Relaxed structures: Si0.09375Ge0.90625/Si0.9375Sn0.0625 on Si0.375Ge0.625(001)

Each layer is strained to the substrate's lattice, and an alloy is one quasirandom cell.

A superlattice of the two layers (Ge42Si52Sn2), relaxed in r2SCAN:
96
Lattice="7.8743 0 0 0 7.8743 0 0 0 33.3476" pbc="T T T"
Ge 3.946 3.935 0.644
Ge 3.921 0.003 0.682
Ge 7.869 3.947 0.668
Si 0.017 7.868 0.707
Ge 5.928 0.022 2.1
Ge 1.976 3.944 2.081
Ge 5.902 3.915 2.111
Si 1.95 7.87 2.068
Ge 1.967 1.94 3.478
Si 5.908 1.966 3.506
Ge 1.972 5.937 3.488
Ge 5.903 5.908 3.517
Ge 3.96 1.962 4.904
Ge 7.852 1.966 4.906
Ge 0.006 5.909 4.934
Ge 3.932 5.913 4.94
Ge 3.941 0.008 6.365
Ge 7.871 0.006 6.359
Ge 0.001 3.931 6.355
Ge 3.937 3.93 6.361
Ge 1.967 0.006 7.792
Ge 5.908 0.002 7.797
Ge 1.963 3.931 7.798
Ge 5.912 3.936 7.804
Ge 1.963 1.965 9.233
Ge 5.912 1.96 9.24
Ge 1.964 5.909 9.231
Ge 5.912 5.914 9.238
Ge 0.005 1.938 10.684
Ge 3.932 1.964 10.66
Ge 0.002 5.936 10.689
Ge 3.937 5.91 10.665
Si 0.023 0.004 12.105
Ge 3.911 0.004 12.109
Ge 3.941 3.933 12.091
Ge 7.87 3.932 12.09
Si 1.939 0.001 13.486
Ge 5.935 0.028 13.498
Ge 1.966 3.936 13.515
Ge 5.907 3.909 13.536
Ge 1.961 1.933 14.911
Si 5.911 1.955 14.924
Ge 1.959 5.941 14.908
Ge 5.912 5.918 14.921
Ge 3.965 1.95 16.327
Ge 7.844 1.958 16.343
Ge 3.937 5.922 16.343
Ge 7.872 5.916 16.365
Si 3.942 -0.001 17.741
Si 3.946 3.936 17.696
Si 7.863 3.933 17.72
Si 7.867 0.004 17.753
Si 1.976 3.934 19.009
Si 1.973 0.001 19.071
Si 5.896 3.94 19.065
Si 5.898 7.869 19.088
Si 1.981 2 20.366
Si 5.89 1.972 20.411
Si 1.97 5.872 20.376
Si 5.9 5.9 20.43
Si 0.021 1.991 21.689
Si 0.022 5.879 21.741
Si 3.912 1.989 21.75
Si 3.91 5.881 21.752
Si 0.113 0.027 22.986
Si 3.815 7.873 23.038
Si 0.004 3.903 23.093
Si 3.932 3.935 23.141
Si 1.939 0.025 24.456
Sn 5.923 0.022 24.47
Si 1.944 3.917 24.463
Si 5.93 3.906 24.469
Si 1.852 5.905 25.748
Si 1.963 1.977 25.859
Si 6.032 5.777 25.858
Si 5.905 2.088 25.967
Si 0.031 5.88 27.243
Sn 3.915 5.883 27.249
Si 0.021 1.994 27.251
Si 3.913 2.003 27.264
Si 0.004 0.003 28.569
Si 0.034 3.935 28.624
Si 3.938 0.121 28.672
Si 3.911 3.825 28.741
Si 1.949 0.023 29.961
Si 5.93 0.025 29.952
Si 1.943 3.918 30.033
Si 5.937 3.917 29.985
Si 1.935 1.951 31.347
Si 5.944 1.955 31.334
Si 1.965 5.925 31.312
Si 5.913 5.922 31.289
Si 3.94 1.956 32.624
Si 3.945 5.919 32.627
Si 0.001 1.932 32.704
Si 7.87 5.945 32.655
